Relaxed structures: SrPd3CuB

One point defect at a time was put into SrPd3CuB: B vacancy; Cu vacancy; Pd vacancy. The perfect cell has 36 atoms. Its lattice was held, and the atoms relaxed.

A neutral B vacancy in SrPd3CuB (P6/mmm), 36-atom cell, relaxed in r2SCAN:
{"group": "R32", "cell": {"a": 9.638, "c": 21.547}, "sites": [["B", "6c", 0, 0, 0.334], ["B", "9d", 0, 0.3208, 0], ["Cu", "3b", 0, 0, 0.5], ["Cu", "6c", 0, 0, 0.1683], ["Cu", "9e", 0, 0.3357, 0.5], ["Pd", "18f", 0, 0.1646, 0.0707], ["Pd", "18f", 0.0001, 0.1675, 0.2666], ["Pd", "18f", 0.0004, 0.1675, 0.5987], ["Sr", "9d", 0, 0.6721, 0], ["Sr", "9e", 0, 0.6679, 0.5]]}

A neutral B vacancy in SrPd3CuB (P6/mmm), 36-atom cell, relaxed in PBEsol:
{"group": "R32", "cell": {"a": 9.56, "c": 21.399}, "sites": [["B", "6c", 0, 0, 0.334], ["B", "9d", 0, 0.3219, 0], ["Cu", "3b", 0, 0, 0.5], ["Cu", "6c", 0, 0, 0.168], ["Cu", "9e", 0, 0.3364, 0.5], ["Pd", "18f", 0, 0.1642, 0.0702], ["Pd", "18f", 0.0001, 0.1674, 0.2663], ["Pd", "18f", 0.0004, 0.1675, 0.5985], ["Sr", "9d", 0, 0.6715, 0], ["Sr", "9e", 0, 0.6679, 0.5]]}

A neutral Cu vacancy in SrPd3CuB (P6/mmm), 36-atom cell, relaxed in r2SCAN:
{"group": "R32", "cell": {"a": 9.638, "c": 21.547}, "sites": [["B", "3a", 0, 0, 0], ["B", "6c", 0, 0, 0.3355], ["B", "9d", 0, 0.3341, 0], ["Cu", "6c", 0, 0, 0.1663], ["Cu", "9e", 0, 0.3449, 0.5], ["Pd", "18f", 0.0004, 0.166, 0.7351], ["Pd", "18f", 0.0009, 0.169, 0.4016], ["Pd", "18f", 0.0015, 0.1677, 0.9321], ["Sr", "9d", 0, 0.6669, 0], ["Sr", "9e", 0, 0.6821, 0.5]]}

A neutral Cu vacancy in SrPd3CuB (P6/mmm), 36-atom cell, relaxed in PBEsol:
{"group": "R32", "cell": {"a": 9.56, "c": 21.399}, "sites": [["B", "3a", 0, 0, 0], ["B", "6c", 0, 0, 0.3355], ["B", "9d", 0, 0.3346, 0], ["Cu", "6c", 0, 0, 0.1663], ["Cu", "9e", 0, 0.3446, 0.5], ["Pd", "18f", 0.0004, 0.1659, 0.7351], ["Pd", "18f", 0.0009, 0.1688, 0.4021], ["Pd", "18f", 0.0015, 0.1677, 0.932], ["Sr", "9d", 0, 0.6668, 0], ["Sr", "9e", 0, 0.6805, 0.5]]}

A neutral Pd vacancy in SrPd3CuB (P6/mmm), 36-atom cell, relaxed in r2SCAN:
35
Lattice="5.5647 0 7.1822 -2.7824 4.8192 7.1822 -2.7824 -4.8192 7.1822" pbc="T T T"
Sr 0.071 0 3.523
Pd 2.782 0 5.022
Pd -1.393 -2.414 5.053
Pd -1.393 2.414 5.053
Cu 0.001 -3.134 7.211
Cu -2.757 -1.61 7.19
Sr -0.008 0 7.151
Cu -2.757 1.61 7.19
Cu 0.001 3.134 7.211
Pd -1.365 -2.419 9.331
Pd 1.361 -2.424 9.332
Pd -2.809 0 9.318
Pd 2.811 0 9.3
Pd -1.365 2.419 9.331
Pd 1.361 2.424 9.332
B 0 -3.161 10.806
B -2.794 -1.602 10.781
B 2.794 -1.607 10.775
Sr 0.002 0 10.757
B -2.794 1.602 10.781
B 2.794 1.607 10.775
B 0 3.161 10.806
Pd -1.398 -2.41 12.248
Pd 2.791 0 12.227
Pd -1.398 2.41 12.248
Pd 1.401 -2.417 12.259
Pd -2.792 0 12.262
Pd 1.401 2.417 12.259
Sr 0.02 0 14.328
Cu -0.026 -3.19 14.372
Cu -0.026 3.19 14.372
Pd 1.392 -2.406 16.48
Pd 1.392 2.406 16.48
Sr -0.073 0 17.89
Sr -0.01 0 21.492

A neutral Pd vacancy in SrPd3CuB (P6/mmm), 36-atom cell, relaxed in PBEsol:
35
Lattice="5.5192 0 7.1331 -2.7596 4.7798 7.1331 -2.7596 -4.7798 7.1331" pbc="T T T"
Sr 0.064 0 3.505
Pd -1.381 -2.395 5.023
Pd 2.758 0 4.996
Pd -1.381 2.395 5.023
Cu -2.735 -1.598 7.14
Sr -0.007 0 7.106
Cu -2.735 1.598 7.14
Cu 0.001 -3.132 7.164
Cu 0.001 3.132 7.164
Pd -2.783 0 9.248
Pd 2.786 0 9.234
Pd -1.354 -2.402 9.263
Pd 1.351 -2.406 9.263
Pd -1.354 2.402 9.263
Pd 1.351 2.406 9.263
B -0.001 -3.147 10.727
B -2.768 -1.59 10.705
B 2.769 -1.595 10.701
Sr 0.002 0 10.685
B -2.768 1.59 10.705
B 2.769 1.595 10.701
B -0.001 3.147 10.727
Pd 2.768 0 12.15
Pd -1.386 -2.391 12.168
Pd 1.389 -2.398 12.176
Pd -2.767 0 12.178
Pd -1.386 2.391 12.168
Pd 1.389 2.398 12.176
Sr 0.026 0 14.229
Cu -0.025 -3.167 14.274
Cu -0.025 3.167 14.274
Pd 1.381 -2.387 16.364
Pd 1.381 2.387 16.364
Sr -0.066 0 17.77
Sr -0.017 0 21.346
